Relaxed point defects in Y6PtCl10 (P-1)

Each is one defect in a periodic cell, named by the atoms that it adds and removes. Nearby atoms may have rearranged, and its site needn't be the most stable one. Unless it was free, the lattice is the bulk crystal's, which may come from another functional.

One interstitial Pt atom (Cl30Pt4Y18, charge +2), relaxed in r2SCAN+rVV10:
52
Lattice="-3.6842 4.8393 7.9253 -5.947 3.5232 -7.9459 -11.3681 -8.3464 0.0223" pbc="T T T"
Pt -5.973 3.504 -7.897
Y -15.259 -4.219 -6.251
Y -7.086 2.175 -5.905
Cl -12.728 -3.915 -5.062
Cl -8.438 4.456 -5.015
Cl -4.882 2.571 -4.279
Cl -15.022 0.884 -3.603
Cl -8.129 1.066 -3.563
Cl -18.528 -0.898 -2.86
Cl -11.635 -0.931 -2.885
Cl -7.853 -2.592 -2.823
Cl -15.299 -2.872 -2.411
Cl -10.671 5.281 -2.197
Y -5.883 1.337 -2.006
Y -12.83 1.389 -1.962
Y -9.146 -0.566 -1.574
Y -16.086 -0.51 -1.557
Cl -11.893 -4.85 -1.428
Cl -7.042 3.709 -1.221
Y -13.058 -2.44 -1.088
Y -5.905 -2.284 -0.985
Y -8.496 6.05 -0.859
Cl -3.489 1.608 -0.636
Cl -17.493 1.768 -0.58
Cl -10.535 1.767 -0.475
Pt -7.023 -0.019 -0.015
Pt -13.908 0.082 0.058
Cl -9.894 -2.6 0.154
Cl -3.518 -1.784 0.569
Cl -17.407 -1.639 0.658
Y -8.046 2.307 0.931
Y -15.156 2.359 0.885
Y -12.537 -6.055 0.964
Cl -14.307 -3.829 1.029
Pt -11.977 -1.498 1.204
Cl -6.814 -3.661 1.265
Cl -9.461 4.666 1.364
Y -4.92 0.509 1.59
Y -8.233 -1.409 1.92
Y -14.837 -1.371 2.114
Y -11.972 1.068 2.088
Cl -13.152 3.432 2.207
Cl -10.341 -5.361 2.286
Cl -5.924 2.825 2.418
Cl -9.351 0.912 2.934
Cl -6.064 -0.965 3.615
Cl -13.261 -0.343 4.08
Cl -15.986 -2.75 4.225
Cl -8.217 3.911 4.981
Y -13.984 -2.207 5.999
Y -5.743 4.152 6.302
Cl -8.304 0.123 6.546

One interstitial Pt atom (Cl30Pt4Y18, charge +1, atomic moments summing to 0.7 μB), loosely relaxed in r2SCAN+rVV10:
52
Lattice="-3.6842 4.8393 7.9253 -5.947 3.5232 -7.9459 -11.3681 -8.3464 0.0223" pbc="T T T"
Pt -5.966 3.513 -7.901
Y -15.273 -4.227 -6.268
Y -7.075 2.175 -5.891
Cl -12.749 -3.908 -5.046
Cl -8.448 4.461 -5.013
Cl -11.944 2.537 -4.319
Cl -4.852 2.546 -4.273
Cl -15.037 0.903 -3.591
Cl -8.173 1.085 -3.571
Cl -18.521 -0.902 -2.875
Cl -11.612 -0.925 -2.9
Cl -7.844 -2.599 -2.804
Cl -15.3 -2.86 -2.414
Cl -10.681 5.281 -2.197
Y -5.904 1.329 -2.015
Y -12.831 1.392 -1.973
Y -9.126 -0.566 -1.568
Y -16.091 -0.509 -1.529
Cl -11.885 -4.826 -1.422
Cl -14.256 3.647 -1.395
Cl -7.048 3.718 -1.226
Y -13.055 -2.405 -1.095
Y -5.902 -2.27 -0.961
Y -8.511 6.072 -0.854
Cl -3.498 1.611 -0.64
Cl -17.492 1.774 -0.59
Cl -10.516 1.771 -0.502
Pt -7.018 -0.023 -0.01
Pt -13.914 0.078 0.053
Cl -9.878 -2.59 0.175
Cl -3.52 -1.781 0.582
Cl -17.433 -1.653 0.665
Y -12.531 -6.072 0.95
Y -15.159 2.334 0.893
Y -8.044 2.282 0.917
Cl -14.314 -3.836 1.014
Pt -11.983 -1.536 1.225
Cl -6.81 -3.674 1.282
Cl -9.463 4.649 1.366
Y -4.93 0.512 1.589
Y -8.203 -1.403 1.939
Y -11.969 1.042 2.036
Y -14.836 -1.383 2.122
Cl -13.143 3.411 2.202
Cl -10.337 -5.358 2.276
Cl -5.924 2.839 2.402
Cl -9.357 0.91 2.935
Cl -13.26 -0.316 4.076
Cl -16.045 -2.721 4.219
Cl -8.207 3.904 4.993
Y -13.993 -2.205 5.968
Y -5.728 4.165 6.326

One interstitial Pt atom (Cl30Pt4Y18, charge -5, atomic moments summing to 0.6 μB), loosely relaxed in r2SCAN+rVV10:
52
Lattice="-3.6842 4.8393 7.9253 -5.947 3.5232 -7.9459 -11.3681 -8.3464 0.0223" pbc="T T T"
Pt -5.94 3.524 -7.888
Y -14.882 -4.33 -6.535
Cl -12.559 -0.069 -6.328
Y -6.965 2.248 -5.846
Cl -16.016 -1.914 -5.637
Cl -12.943 -3.786 -4.651
Cl -4.745 2.513 -4.245
Cl -8.152 1.043 -3.675
Cl -8.066 -2.418 -3.196
Cl -11.754 -0.942 -3.042
Cl -15.437 -2.817 -2.123
Y -5.94 1.162 -2.073
Y -12.926 1.36 -1.964
Cl -11.855 -4.784 -1.383
Y -9.42 -0.559 -1.443
Cl -7.136 3.651 -1.401
Y -16.307 -0.385 -1.14
Cl -10.387 2.104 -1.11
Y -6.467 -2.511 -0.956
Y -13.118 -2.32 -0.916
Y -8.403 6.135 -0.863
Cl -3.562 1.671 -0.613
Cl -9.111 -3.186 -0.35
Pt -7.103 -0.075 -0.062
Pt -13.836 0.075 0.129
Pt -11.176 -0.923 0.621
Cl -3.447 -1.688 0.712
Y -8.18 2.209 0.769
Cl -17.529 -2.11 0.893
Y -12.297 -6.031 1.033
Y -15.249 2.259 0.969
Cl -9.487 4.654 1.319
Cl -13.96 -3.715 1.357
Y -5.064 0.431 1.556
Y -8.607 -1.433 1.814
Cl -13.013 3.489 1.896
Y -15.191 -1.097 2.126
Y -12.106 1.019 2.17
Cl -5.999 2.855 2.251
Cl -2.493 1.006 2.888
Cl -9.31 1.083 2.991
Cl -6.179 -0.785 3.672
Cl -12.935 -0.962 3.817
Cl -16.157 -2.646 4.32
Cl -9.213 -2.553 4.414
Cl -12.521 -4.486 4.958
Cl -8.244 3.742 5.106
Cl -4.672 1.932 5.633
Y -13.903 -2.254 5.985
Y -5.76 4.221 6.435
Cl -8.268 0.255 6.622
Cl -11.505 -1.363 7.157
